Relaxed structures from a DFT study of one Xe atom in amorphous Si4O5N2

They can include metastable forms, forms that only their symmetry keeps from distorting, and reference structures, such as a clean host or a free molecule. Many lattices were held, and may come from another functional. Learned potentials proposed many of the starting structures, and made any amorphous part.

A cell of the film with one added Xe (20 N, 50 O, 40 Si and 1 Xe atoms), relaxed in r2SCAN+rVV10:
111
Lattice="11.6007 0.2662 -0.1371 0.2662 11.3805 0.1104 -0.1371 0.1104 11.2703" pbc="T T T"
O 8.357 3.062 0.284
N 5.756 4.031 0.457
O 10.579 6.399 0.521
Si 4.74 7.853 0.471
Si 4.134 3.384 0.613
O 5.855 6.693 0.62
O 3.058 4.588 0.693
O 3.294 7.2 0.788
Si 2.24 5.979 0.852
O 10.114 9.172 1.015
Si 4.363 10.631 1.112
Si 7.163 3.482 1.303
O 4.798 9.12 1.463
N 0.149 0.65 1.571
N 9.042 11.561 1.634
O 5.229 0.159 1.662
O 2.944 11.088 1.728
O 4.077 2.544 1.99
Si 11.101 5.977 1.977
Si 10.229 0.898 2.18
O 10.767 4.389 2.204
Si 9.41 10.005 2.22
N 6.694 2.19 2.283
O 8.065 4.438 2.31
N 1.231 5.941 2.298
Si 1.492 0.111 2.592
Si 5.177 1.495 2.563
Si 7.9 1.112 2.776
N 9.402 2.112 3.001
Si 9.432 3.832 2.978
O 10.16 6.818 2.982
O 10.658 10.759 3.206
N 8.697 9.086 3.438
O 1.835 1.281 3.635
O 1.465 10.134 3.597
O 2.166 3.871 3.805
Si 1.754 5.431 3.89
O 4.629 1.103 4.017
O 6.24 8.646 4.032
N 7.517 11.491 3.982
Si 9.689 7.873 4.095
Si 7.328 9.912 4.303
Si 11.727 10.116 4.327
O 9.641 4.399 4.487
O 3.006 6.27 4.513
Si 1.884 2.527 4.673
Xe 5.851 4.511 4.653
N 11.209 8.548 4.743
N 0.446 5.582 5.057
Si 11.054 4.463 5.277
O 8.901 7.162 5.307
N 0.372 2.727 5.426
O 11.606 11.19 5.511
Si 4.255 1.026 5.556
Si 5.861 8.463 5.62
O 4.282 8.229 5.768
N 3.107 2.286 5.885
Si 0.342 7.084 5.944
Si 3.288 6.988 5.961
N 6.744 9.871 6.002
O 3.647 11.072 6.058
O 1.831 7.584 6.375
O 5.567 0.992 6.521
O 6.58 7.267 6.491
Si 8.172 7.205 6.772
N 10.731 4.299 6.96
Si 0.05 2.596 7.134
O 3.911 6.005 7.093
Si 11.66 11.248 7.122
N 11.017 7.162 7.238
Si 6.731 11.098 7.158
O 11.046 1.404 7.444
Si 2.908 2.533 7.577
O 8.748 8.479 7.63
Si 3.115 10.952 7.592
N 8.612 5.848 7.693
O 10.769 10.051 7.718
O 1.556 10.608 7.685
O 8.234 11.553 7.67
Si 10.317 5.658 7.836
O 6.221 4.646 7.896
O 1.387 2.945 7.97
Si 10.321 8.536 8.078
O 3.869 3.659 8.169
Si 4.663 5.046 8.164
O 3.904 9.744 8.293
N 3.155 1.032 8.369
Si 7.643 4.858 8.661
N 6.328 10.646 8.848
O 8.521 3.518 8.992
Si 7.899 11.22 9.257
O 10.753 5.564 9.389
Si 4.898 10.017 9.547
O 4.653 5.685 9.672
N 10.669 8.295 9.765
O 7.763 1.214 9.968
O 8.828 10.151 10.029
Si 2.963 1.065 10.083
O 7.268 5.58 10.088
Si 8.745 2.464 10.219
O 4.97 8.569 10.275
Si 11.173 6.766 10.386
O 1.36 1.032 10.472
O 10.311 2.003 10.453
O 11.325 10.855 10.622
O 3.57 2.445 10.707
Si 10.214 9.667 10.704
N 4.094 11.042 10.707
Si 5.823 5.588 10.822
O 1.154 6.347 10.834
Si -0.093 0.717 11.085

A cell of the film with one added Xe (20 N, 50 O, 40 Si and 1 Xe atoms), relaxed in r2SCAN+rVV10:
111
Lattice="11.6007 0.2662 -0.1371 0.2662 11.3805 0.1104 -0.1371 0.1104 11.2703" pbc="T T T"
O 8.242 2.898 0.263
O 10.605 6.388 0.517
Si 4.744 7.874 0.495
N 5.704 4.044 0.573
O 5.841 6.699 0.633
Si 4.076 3.397 0.743
O 3.066 4.643 0.822
Si 2.245 6.028 0.913
O 3.289 7.26 0.851
O 10.163 9.169 1.051
Si 4.403 10.663 1.111
Si 7.139 3.449 1.337
O 4.862 9.158 1.46
O 5.257 0.221 1.641
N 0.161 0.601 1.604
O 2.98 11.087 1.742
N 9.05 11.551 1.68
Si 11.104 5.974 1.983
O 4.072 2.558 2.118
Si 10.244 0.885 2.22
O 10.781 4.383 2.204
Si 9.438 9.997 2.249
O 8.088 4.425 2.27
N 1.221 5.972 2.339
N 6.693 2.219 2.409
Si 1.511 0.07 2.604
Si 5.182 1.489 2.637
Si 7.909 1.109 2.826
N 9.417 2.11 3.023
Si 9.441 3.829 2.973
O 10.149 6.804 2.979
O 10.668 10.762 3.268
N 8.715 9.072 3.451
O 1.485 10.077 3.582
O 1.823 1.238 3.661
O 2.117 3.84 3.79
Si 1.75 5.408 3.908
O 4.6 0.998 4.049
O 6.257 8.624 3.978
N 7.518 11.473 4.014
Si 9.698 7.854 4.104
Si 7.339 9.884 4.297
Si 11.764 10.087 4.348
O 9.629 4.41 4.477
O 3.036 6.194 4.535
Si 1.854 2.502 4.673
N 11.212 8.528 4.749
N 0.448 5.565 5.076
Si 11.037 4.456 5.278
O 8.928 7.127 5.315
N 0.339 2.707 5.423
Si 4.186 0.965 5.58
Si 5.87 8.407 5.558
O 11.734 11.136 5.559
O 4.282 8.24 5.686
N 3.09 2.283 5.883
Si 3.294 7.005 5.936
Si 0.342 7.07 5.951
N 6.75 9.794 5.985
O 3.5 11.073 6.093
O 1.834 7.597 6.339
O 6.585 7.198 6.413
O 5.502 0.858 6.535
Si 8.169 7.175 6.764
N 10.69 4.282 6.952
Si -0.004 2.572 7.126
O 3.953 6.114 7.111
N 11.029 7.143 7.248
Si 6.728 10.999 7.154
Si 11.665 11.218 7.17
O 11.003 1.378 7.438
Si 2.845 2.569 7.566
O 8.75 8.447 7.626
O 8.251 11.451 7.599
N 8.617 5.853 7.736
O 10.734 10.031 7.718
Si 3.068 10.976 7.659
O 6.221 4.75 7.849
Si 10.323 5.642 7.851
O 1.526 10.59 7.857
O 1.321 2.937 7.969
O 3.737 3.789 8.082
Si 10.322 8.508 8.091
Si 4.653 5.107 8.157
O 3.949 9.796 8.293
N 3.104 1.085 8.399
Si 7.641 4.857 8.684
N 6.409 10.555 8.862
O 8.596 3.552 9.034
Si 8.043 11.083 9.201
Xe 5.848 2.19 9.379
O 10.806 5.548 9.39
Si 4.937 10.015 9.561
O 4.637 5.647 9.704
N 10.738 8.282 9.77
O 8.388 0.984 9.858
O 8.771 9.904 10.033
Si 2.924 1.076 10.127
O 7.232 5.507 10.136
Si 8.886 2.463 10.233
O 4.932 8.563 10.28
Si 11.22 6.75 10.39
O 1.343 0.912 10.478
O 10.472 2.211 10.588
O 11.184 10.927 10.609
Si 10.211 9.627 10.723
N 4.134 11.076 10.703
O 3.352 2.473 10.878
Si 5.788 5.56 10.875
O 1.195 6.346 10.863
Si -0.104 0.728 11.127

A cell of the film with one added Xe (20 N, 50 O, 40 Si and 1 Xe atoms), relaxed in r2SCAN+rVV10:
111
Lattice="11.6007 0.2662 -0.1371 0.2662 11.3805 0.1104 -0.1371 0.1104 11.2703" pbc="T T T"
O 8.352 3.137 0.335
N 5.729 3.997 0.428
Si 4.489 7.854 0.411
O 10.531 6.526 0.545
Si 4.114 3.372 0.626
O 5.443 6.562 0.592
Xe 7.73 8.251 0.642
O 3.072 4.611 0.744
O 3.01 7.295 0.698
Si 2.146 5.938 0.835
O 10.456 9.421 1.067
Si 4.325 10.65 1.083
Si 7.115 3.513 1.329
O 4.609 9.102 1.429
N 8.802 0.253 1.572
N 0.132 0.734 1.552
O 2.931 11.21 1.662
O 5.503 11.49 1.767
O 4.055 2.498 1.98
Si 11.045 6.042 1.986
Si 10.239 1.012 2.217
O 10.652 4.469 2.182
Si 9.529 10.1 2.243
N 6.661 2.21 2.305
N 1.171 5.932 2.292
O 7.948 4.489 2.385
Si 1.476 0.157 2.546
Si 5.168 1.454 2.56
Si 7.898 1.169 2.816
N 9.374 2.203 3.036
Si 9.353 3.918 3.013
O 10.151 6.905 3.01
O 10.705 10.917 3.305
N 8.818 9.219 3.506
O 1.496 10.142 3.505
O 1.786 1.297 3.627
O 2.129 3.882 3.785
Si 1.726 5.443 3.871
O 4.592 1.044 4.003
O 6.324 8.713 3.996
N 7.508 11.569 4.035
Si 9.754 7.97 4.144
Si 7.397 9.98 4.331
O 3.008 6.278 4.436
O 9.615 4.49 4.512
Si 0.214 9.911 4.471
Si 1.846 2.542 4.656
N 11.285 8.608 4.766
N 0.447 5.615 5.068
Si 11.038 4.508 5.29
O 8.945 7.264 5.34
N 0.337 2.761 5.417
Si 4.192 0.982 5.535
Si 5.897 8.485 5.567
O 4.314 8.234 5.669
O 0.242 10.944 5.692
N 3.084 2.283 5.842
Si 3.324 6.99 5.878
Si 0.378 7.115 5.968
N 6.786 9.87 6.023
O 3.516 11.071 6.034
O 6.588 7.268 6.429
O 1.886 7.574 6.374
O 5.476 0.914 6.541
Si 8.168 7.25 6.777
N 10.724 4.328 6.978
O 3.966 5.964 6.952
Si 0.043 2.622 7.129
Si 6.724 11.089 7.192
Si 11.722 11.249 7.164
N 11.028 7.192 7.256
O 11.086 1.412 7.448
Si 2.894 2.528 7.53
Si 3.099 10.948 7.603
N 8.583 5.873 7.667
O 8.738 8.485 7.705
O 10.744 10.072 7.65
O 8.207 11.632 7.679
O 6.227 4.649 7.811
Si 10.282 5.692 7.836
O 1.392 2.986 7.938
O 1.565 10.554 7.857
O 3.899 3.622 8.08
Si 4.664 5.015 8.057
Si 10.327 8.572 8.095
O 4.008 9.783 8.219
N 3.132 1.045 8.345
Si 7.601 4.905 8.644
N 6.391 10.62 8.907
O 8.484 3.588 9.032
Si 7.943 11.293 9.28
O 10.596 5.626 9.415
Si 4.912 10.031 9.544
O 4.557 5.625 9.569
N 10.739 8.371 9.781
O 7.715 1.293 9.997
O 9.028 10.341 10.005
Si 2.964 1.115 10.058
O 7.13 5.636 10.052
O 4.829 8.561 10.244
Si 8.713 2.534 10.256
Si 11.12 6.796 10.393
O 1.376 1.204 10.475
O 10.283 2.065 10.453
O 11.501 10.963 10.518
O 3.596 2.486 10.669
Si 10.39 9.797 10.702
N 4.083 11.073 10.674
Si 5.667 5.542 10.764
O 1.064 6.151 10.798
Si -0.07 0.832 11.066

A cell of the film with one added Xe (20 N, 50 O, 40 Si and 1 Xe atoms), relaxed in r2SCAN+rVV10:
111
Lattice="11.6342 0.0814 0.1284 0.0726 10.8882 0.2181 0.1301 0.2292 11.4062" pbc="T T T"
O 5.091 1.848 0.302
N 9.282 4.733 0.308
N 11.429 3.112 0.421
Si 1.466 6.402 0.364
O 6.726 4.983 0.512
O 7.687 2.532 0.624
Si 6.628 1.312 0.708
N 9.696 7.423 0.698
N 0.737 7.929 0.717
O 4.348 5.186 1.322
Si 9.174 8.915 1.386
Si 9.543 5.877 1.53
N 1.891 5.789 1.933
O 6.964 0.566 2.111
Si 10.939 3.347 2.098
Si 0.272 8.661 2.185
O 10.466 9.522 2.169
N 10.911 5.088 2.326
O 4.055 7.674 2.321
O 7.871 8.65 2.295
Si 3.509 6.085 2.353
O 1.335 9.856 2.519
O 8.308 6.044 2.561
O 9.458 2.971 2.746
O 0.348 2.347 2.849
Si 0.552 5.789 3.027
Si 7.811 7.391 3.313
O 5.456 2.135 3.439
O 3.14 0.46 3.505
N 11.616 7.464 3.486
Si 6.744 1.064 3.653
O 6.308 7.256 3.814
O 3.922 6.007 3.935
Si 4.705 7.478 3.854
Si 1.863 10.461 3.916
Si 4.432 1.136 4.246
Si 9.037 2.952 4.335
O 8.111 1.571 4.371
O 0.893 4.994 4.411
O 8.93 7.719 4.417
Si 0.293 2.012 4.469
N 0.511 0.312 4.705
Si 10.478 7.5 4.799
O 4.414 8.736 4.811
N 5.809 10.944 4.846
O 7.95 4.038 4.927
O 1.878 9.161 4.913
O 1.618 2.698 5.108
N 10.601 3.125 5.178
O 3.958 1.771 5.631
O 10.55 6.059 5.623
O 10.806 8.892 5.556
Si 11.421 4.654 5.706
Si 0.535 9.613 5.746
O 3.667 4.334 5.82
Si 5.275 9.681 5.824
Si 2.925 2.919 6.006
O 7.595 6.339 6.129
O 5.088 6.649 6.132
Si 7.572 4.735 6.356
O 6.502 8.826 6.47
Si 4.576 5.249 6.771
Si 6.457 7.25 6.804
O 4.293 10.232 7.041
O 0.474 4.318 7.072
O 0.858 9.065 7.229
O 8.858 4.385 7.257
N 6.072 4.455 7.276
O 2.544 2.779 7.559
O 3.63 5.809 7.962
Si 1.351 3.593 8.286
Xe 9.583 7.357 8.308
O 9.551 2.249 8.373
O 6.459 7.032 8.413
O 11.335 11.076 8.41
Si 3.814 10.149 8.6
Si 9.133 3.763 8.702
Si 0.617 9.702 8.682
Si 10.08 0.888 9.03
O 5.605 2.462 8.999
Si 6.089 4.008 8.982
O 0.662 2.473 9.215
N 2.16 10.098 9.184
O 8.878 10.811 9.168
N 4.524 8.747 9.251
O 10.445 4.402 9.415
O 2.038 4.548 9.421
Si 3.37 5.486 9.525
N 3.997 0.513 9.618
N 7.715 4.059 9.629
Si 6.035 8.048 9.605
O 7.283 9.004 9.826
O 11.44 8.901 9.93
N 4.933 4.878 10.017
Si 5.304 1.393 10.177
Si 7.934 10.35 10.38
O 10.641 1.107 10.554
N 2.897 6.773 10.642
N 6.739 0.578 10.684
Si 0.35 1.911 10.712
Si 2.698 10.768 10.685
Si 3.928 8.181 10.784
Si 10.915 4.727 10.934
N 0.203 6.086 10.863
N 5.47 7.409 11.101
Si 11.248 7.817 11.144
O 1.582 0.913 11.178
Si 7.955 4.214 11.336
Si 5.425 5.733 11.459
O 3.266 9.474 11.563
O 8.918 10.146 11.63

A cell of the film with one added Xe (20 N, 50 O, 40 Si and 1 Xe atoms), relaxed in r2SCAN+rVV10:
111
Lattice="11.6342 0.0814 0.1284 0.0726 10.8882 0.2181 0.1301 0.2292 11.4062" pbc="T T T"
O 5 1.748 0.305
N 9.295 4.691 0.338
Si 1.452 6.461 0.347
O 8.68 9.961 0.321
N 11.465 3.127 0.426
O 6.758 5.063 0.52
Si 6.568 1.304 0.673
O 7.568 2.574 0.698
N 9.643 7.413 0.663
N 0.674 7.99 0.65
O 4.346 5.201 1.311
Si 9.106 8.889 1.397
Si 9.542 5.869 1.532
N 1.877 5.864 1.923
O 6.9 0.495 2.037
Si 10.958 3.372 2.096
Si 0.208 8.675 2.155
O 10.388 9.5 2.187
N 10.926 5.11 2.322
Si 3.503 6.094 2.345
O 4.092 7.66 2.334
O 7.816 8.587 2.308
O 1.254 9.894 2.459
O 8.331 6.009 2.593
O 9.473 3.001 2.725
O 0.361 2.371 2.848
Si 0.547 5.824 3.031
Si 7.803 7.345 3.342
O 3.076 0.476 3.42
O 5.412 2.108 3.379
N 11.587 7.488 3.484
Si 6.692 1.027 3.563
O 3.894 5.971 3.931
O 6.309 7.179 3.857
Si 4.708 7.424 3.872
Si 1.802 10.484 3.852
Si 4.38 1.103 4.17
O 8.071 1.588 4.219
Si 9.018 2.961 4.301
O 0.874 5.025 4.416
O 8.92 7.716 4.433
Si 0.288 2.039 4.468
N 0.487 0.334 4.684
N 5.733 10.872 4.721
Si 10.468 7.517 4.829
O 4.364 8.661 4.828
O 1.837 9.173 4.832
O 7.952 4.035 4.959
O 1.613 2.725 5.109
N 10.587 3.141 5.169
O 3.924 1.722 5.574
O 10.785 8.91 5.588
Si 11.414 4.676 5.724
O 10.564 6.1 5.696
Si 0.531 9.631 5.716
O 3.731 4.29 5.837
Si 5.233 9.644 5.782
Si 2.937 2.898 5.997
O 5.159 6.616 6.139
O 7.7 6.35 6.215
Si 7.62 4.739 6.402
O 6.486 8.819 6.43
Si 4.618 5.233 6.785
Si 6.515 7.253 6.819
O 4.234 10.177 6.999
Xe 7.129 1.077 7.084
O 0.485 4.315 7.078
O 0.92 9.084 7.181
O 8.894 4.326 7.292
N 6.115 4.474 7.316
O 2.544 2.758 7.55
O 3.65 5.811 7.951
Si 1.375 3.6 8.287
O 6.569 7.067 8.431
O 11.418 11.071 8.446
O 9.643 2.25 8.585
Si 3.791 10.085 8.57
Si 0.609 9.62 8.66
Si 9.156 3.768 8.763
Si 6.087 4.065 9.024
Si 10.211 0.864 9.146
O 5.413 2.599 9.082
O 0.672 2.505 9.243
N 4.544 8.711 9.225
N 2.146 9.987 9.237
O 9.066 10.729 9.297
O 10.445 4.513 9.411
O 2.072 4.56 9.415
N 3.997 0.466 9.547
Si 3.386 5.525 9.525
Si 6.077 8.072 9.608
N 7.713 4.04 9.668
O 11.311 8.705 9.731
O 7.309 9.056 9.799
N 4.961 4.981 10.031
Si 5.25 1.401 10.142
Si 7.951 10.388 10.392
N 6.764 0.678 10.578
N 2.901 6.81 10.642
O 10.807 1.014 10.659
Si 2.73 10.745 10.681
Si 0.45 1.926 10.754
Si 3.958 8.197 10.782
Si 10.931 4.73 10.942
N 0.202 6.089 10.875
N 5.508 7.473 11.128
Si 11.192 7.795 11.092
O 1.718 0.972 11.19
Si 7.939 4.225 11.376
Si 5.448 5.801 11.48
O 3.324 9.486 11.586

A cell of the film with one added Xe (20 N, 50 O, 40 Si and 1 Xe atoms), relaxed in r2SCAN+rVV10:
111
Lattice="11.6342 0.0814 0.1284 0.0726 10.8882 0.2181 0.1301 0.2292 11.4062" pbc="T T T"
O 5.23 1.835 0.273
N 9.263 4.731 0.315
Si 1.467 6.485 0.337
N 11.35 3.076 0.43
O 7.827 2.403 0.533
O 6.687 4.811 0.566
N 0.681 8.016 0.62
Si 6.727 1.22 0.665
N 9.666 7.408 0.67
Si 9.153 8.911 1.341
O 4.386 5.387 1.37
Si 9.518 5.878 1.533
Xe 2.825 2.824 1.574
N 1.881 5.965 1.94
O 7.024 0.534 2.112
Si 10.847 3.343 2.105
Si 0.226 8.693 2.138
O 10.418 9.545 2.143
O 7.838 8.655 2.236
N 10.906 5.093 2.316
Si 3.495 6.25 2.384
O 4.058 7.824 2.42
O 1.298 9.879 2.495
O 8.283 6.065 2.563
O 9.348 3.071 2.761
O 0.153 2.251 2.868
Si 0.527 5.836 3.015
Si 7.787 7.427 3.295
O 5.475 2.082 3.415
O 3.181 0.341 3.55
N 11.55 7.498 3.452
Si 6.773 1.037 3.653
O 6.302 7.319 3.849
Si 4.7 7.539 3.942
Si 1.853 10.423 3.911
O 3.884 6.087 3.966
Si 4.451 1.099 4.247
O 8.12 1.574 4.39
Si 9.005 2.981 4.363
O 0.859 5.033 4.399
O 8.903 7.772 4.394
Si 0.249 1.997 4.492
N 0.532 0.297 4.734
Si 10.441 7.53 4.802
O 4.398 8.753 4.945
O 1.824 9.091 4.857
N 5.843 10.935 4.878
O 1.605 2.715 5.044
O 7.925 4.055 4.974
N 10.577 3.146 5.2
O 3.947 1.793 5.59
O 10.771 8.897 5.6
Si 11.397 4.689 5.71
O 10.534 6.105 5.652
Si 0.529 9.587 5.737
O 3.671 4.346 5.835
Si 5.295 9.712 5.901
Si 2.904 2.932 5.968
O 5.153 6.635 6.129
O 7.672 6.386 6.175
Si 7.6 4.779 6.398
O 6.512 8.849 6.554
Si 4.606 5.25 6.778
Si 6.503 7.262 6.829
O 0.469 4.333 7.064
O 4.305 10.29 7.098
O 0.915 9.041 7.201
N 6.096 4.455 7.296
O 8.9 4.466 7.285
O 2.501 2.761 7.516
O 3.681 5.839 7.973
O 9.625 2.289 8.319
Si 1.346 3.601 8.277
O 6.52 6.989 8.426
O 11.349 11.023 8.42
Si 3.808 10.138 8.642
Si 9.163 3.786 8.7
Si 0.594 9.61 8.662
Si 10.084 0.898 8.975
O 5.614 2.429 9
Si 6.098 3.982 8.997
O 8.846 10.872 9.089
O 0.666 2.496 9.238
N 2.141 9.982 9.232
N 4.613 8.777 9.276
O 10.452 4.462 9.419
O 2.059 4.564 9.389
Si 3.391 5.496 9.527
N 7.73 4.03 9.628
Si 6.117 8.031 9.6
N 3.94 0.519 9.654
O 11.291 8.694 9.725
O 7.438 8.904 9.761
N 4.939 4.864 10.044
Si 5.316 1.346 10.17
Si 7.972 10.305 10.306
O 10.593 1.108 10.512
N 2.925 6.801 10.634
N 6.719 0.45 10.658
Si 0.302 1.889 10.707
Si 2.658 10.711 10.715
Si 4 8.179 10.789
N 0.214 6.075 10.885
Si 10.911 4.725 10.954
N 5.55 7.397 11.093
Si 11.197 7.784 11.086
O 1.485 0.825 11.159
Si 7.974 4.139 11.338
Si 5.462 5.727 11.48
O 3.309 9.448 11.589
O 8.963 10.135 11.557

A cell of the film with one added Xe (20 N, 50 O, 40 Si and 1 Xe atoms), relaxed in r2SCAN+rVV10:
111
Lattice="11.6342 0.0814 0.1284 0.0726 10.8882 0.2181 0.1301 0.2292 11.4062" pbc="T T T"
O 5.22 1.979 0.264
N 9.297 4.799 0.269
N 11.382 3.089 0.428
Si 1.472 6.337 0.393
O 6.737 5.066 0.474
O 7.806 2.641 0.59
Si 6.757 1.429 0.693
N 9.712 7.443 0.678
N 0.738 7.868 0.738
O 4.348 5.132 1.322
Si 9.214 8.925 1.402
Si 9.555 5.901 1.515
Xe 5.048 9.941 1.76
N 1.889 5.695 1.961
O 7.225 0.81 2.144
Si 10.913 3.346 2.111
Si 0.309 8.64 2.201
O 10.518 9.521 2.172
N 10.895 5.091 2.335
O 7.936 8.656 2.344
Si 3.511 5.936 2.431
O 8.301 6.043 2.522
O 3.923 7.533 2.501
O 1.379 9.844 2.524
O 9.447 2.978 2.787
O 0.337 2.359 2.855
Si 0.542 5.769 3.044
Si 7.83 7.368 3.321
O 5.471 2.153 3.434
N 11.639 7.453 3.517
O 3.113 0.518 3.595
Si 6.798 1.139 3.682
O 6.325 7.221 3.812
Si 1.859 10.478 3.933
O 4.044 5.789 3.984
Si 4.713 7.338 3.983
Si 4.461 1.16 4.265
Si 9.052 3.005 4.382
O 0.884 4.991 4.435
O 8.954 7.641 4.429
O 8.104 1.651 4.509
Si 0.303 2.028 4.478
N 0.491 0.321 4.705
Si 10.499 7.495 4.842
N 5.844 10.959 4.831
O 7.995 4.15 4.927
O 4.444 8.685 4.852
O 1.876 9.175 4.92
O 1.663 2.681 5.08
N 10.622 3.151 5.207
O 10.779 8.917 5.558
O 4.047 1.828 5.653
O 10.604 6.104 5.742
Si 0.521 9.62 5.741
Si 11.432 4.672 5.752
Si 5.306 9.69 5.813
Si 2.931 2.89 6.036
O 3.61 4.346 5.96
O 5.171 6.647 6.117
O 7.71 6.408 6.252
Si 7.628 4.795 6.384
O 6.533 8.855 6.488
Si 4.608 5.27 6.798
Si 6.52 7.29 6.854
O 4.332 10.271 7.029
O 0.511 4.289 7.087
O 0.861 9.022 7.203
O 8.908 4.368 7.255
N 6.11 4.493 7.274
O 2.491 2.63 7.559
O 3.695 5.893 7.988
Si 1.356 3.523 8.283
O 9.525 2.218 8.439
O 11.34 11.047 8.391
O 6.535 7.08 8.46
Si 0.619 9.664 8.645
Si 3.835 10.17 8.579
Si 9.143 3.755 8.707
O 5.586 2.476 8.943
Si 10.094 0.844 9.036
Si 6.102 4.014 8.968
N 2.158 10.18 9.105
O 0.614 2.466 9.236
N 4.496 8.725 9.201
O 8.935 10.712 9.169
O 10.447 4.43 9.395
O 2.095 4.476 9.375
Si 3.384 5.45 9.511
N 7.718 4.096 9.604
Si 6.017 8.071 9.639
N 4.064 0.48 9.673
O 11.424 8.758 9.816
O 7.232 9.046 9.93
N 4.943 4.86 10.012
Si 5.367 1.44 10.174
Si 7.966 10.378 10.404
N 6.871 0.723 10.637
O 10.667 1.03 10.561
N 2.867 6.698 10.627
Si 2.684 10.777 10.637
Si 0.333 1.887 10.731
Si 3.84 8.125 10.691
Si 10.916 4.716 10.922
N 0.222 6.047 10.868
N 5.387 7.408 11.096
Si 11.273 7.781 11.129
O 1.601 0.923 11.173
Si 7.971 4.309 11.294
O 3.055 9.363 11.42
Si 5.398 5.73 11.453
O 8.914 10.175 11.681

A cell of the film with one added Xe (20 N, 50 O, 40 Si and 1 Xe atoms), relaxed in r2SCAN+rVV10:
111
Lattice="11.6342 0.0814 0.1284 0.0726 10.8882 0.2181 0.1301 0.2292 11.4062" pbc="T T T"
O 5.001 1.872 0.209
N 9.287 4.67 0.294
Si 1.463 6.443 0.295
N 11.48 3.128 0.406
O 6.737 4.953 0.482
O 7.62 2.475 0.567
N 9.648 7.388 0.645
N 0.686 7.977 0.592
Si 6.51 1.295 0.65
O 4.346 5.167 1.267
Si 9.12 8.871 1.368
Si 9.531 5.841 1.497
N 1.892 5.84 1.868
O 6.794 0.558 2.064
Si 10.955 3.349 2.064
Si 0.224 8.643 2.106
O 10.407 9.48 2.15
N 10.918 5.084 2.29
Si 3.518 6.078 2.297
O 4.113 7.645 2.276
O 7.822 8.587 2.274
O 1.275 9.849 2.429
O 8.305 5.995 2.539
O 9.461 2.991 2.676
O 0.343 2.333 2.821
Si 0.564 5.784 2.974
Si 7.807 7.337 3.301
O 3.049 0.478 3.394
O 5.28 2.16 3.377
N 11.608 7.445 3.411
Si 6.59 1.127 3.577
O 6.317 7.19 3.832
Si 4.714 7.436 3.826
Si 1.797 10.46 3.821
O 3.898 5.981 3.889
Si 4.306 1.131 4.193
O 7.917 1.787 4.195
Si 8.989 3.044 4.248
Si 0.244 1.996 4.438
O 0.89 4.991 4.365
O 8.954 7.693 4.369
N 0.465 0.29 4.642
Si 10.498 7.443 4.753
O 4.386 8.702 4.755
O 1.883 9.166 4.819
N 5.704 10.967 4.802
O 7.992 4.187 4.889
O 1.538 2.704 5.125
N 10.558 3.128 5.119
O 3.831 1.705 5.6
O 10.553 6.035 5.614
O 10.902 8.765 5.556
Si 11.421 4.631 5.67
Si 0.563 9.594 5.69
O 3.693 4.283 5.787
Si 5.174 9.686 5.782
Si 2.875 2.909 5.991
O 5.121 6.609 6.089
O 7.673 6.432 6.198
Si 7.63 4.816 6.351
Xe 8.794 10.652 6.366
O 6.373 8.837 6.479
Si 4.604 5.211 6.729
Si 6.446 7.267 6.805
O 0.463 4.304 7.046
O 4.155 10.187 6.995
O 8.905 4.419 7.241
N 6.119 4.46 7.24
O 0.917 9.141 7.184
O 2.532 2.789 7.551
O 3.651 5.784 7.913
Si 1.338 3.604 8.275
O 9.665 2.293 8.397
O 6.505 7.03 8.406
O 11.331 11.04 8.523
Si 3.747 10.098 8.575
Si 9.173 3.793 8.681
Si 0.566 9.614 8.674
O 5.595 2.448 8.939
Si 6.11 3.991 8.939
Si 10.109 0.93 9.116
O 0.67 2.481 9.222
N 4.576 8.768 9.242
N 2.111 9.941 9.255
O 8.846 10.959 9.301
O 10.463 4.491 9.379
O 2.039 4.571 9.391
N 3.902 0.516 9.535
Si 3.387 5.489 9.483
N 7.733 4.033 9.595
Si 6.088 8.055 9.589
O 11.258 8.67 9.7
O 7.378 8.976 9.772
N 4.952 4.875 9.972
Si 5.221 1.381 10.1
Si 7.883 10.355 10.411
O 10.672 1.123 10.635
N 2.918 6.791 10.596
N 6.597 0.502 10.67
Si 0.398 1.916 10.727
Si 2.682 10.718 10.689
N 0.202 6.071 10.845
Si 3.973 8.182 10.767
Si 10.932 4.715 10.915
N 5.51 7.401 11.076
Si 11.185 7.767 11.064
O 1.61 0.901 11.185
Si 7.952 4.166 11.307
Si 5.444 5.719 11.419
O 3.332 9.47 11.578
O 8.841 10.161 11.679
